Relaxed surfaces of Nb4S3GeTa14W6 (P4mm)

Miller indices refer to the conventional cell with roughly a = 4.6 Å, c = 21.9 Å. A slab's termination, or an adsorbate's site, needn't be the most stable one. Unless it was free, the lattice is the bulk crystal's, which may come from another functional.

A (001) slab (1 Ge, 4 Nb, 3 S, 14 Ta and 6 W atoms), relaxed in PBEsol with the first 14 atoms held:
28
Lattice="4.6088 0 0 0 4.6088 0 0 0 34.985" pbc="T T F"
Ta 2.304 0 13.467
Ta 0 2.304 13.467
W 0 0 15.04
W 2.304 2.304 15.041
Ta 2.304 0 16.594
Ta 0 2.304 16.594
Ta 0 0 18.295
Ta 2.304 2.304 18.295
W 2.304 0 19.835
W 0 2.304 19.835
Ta 0 0 21.438
Ta 2.304 2.304 21.428
W 2.304 0 23.043
W 0 2.304 23.043
S 2.304 0 7.473
S 0 2.304 7.473
Nb 0 0 8.472
Nb 2.304 2.304 8.471
Ta 2.304 0 10.179
Ta 0 2.304 10.179
Ta 0 0 11.769
Ta 2.304 2.304 11.77
Ta 2.304 2.304 24.544
Ta 0 0 24.594
Nb 2.304 0 26.307
Nb 0 2.304 26.307
S 2.304 2.304 27.136
Ge 0 0 27.555
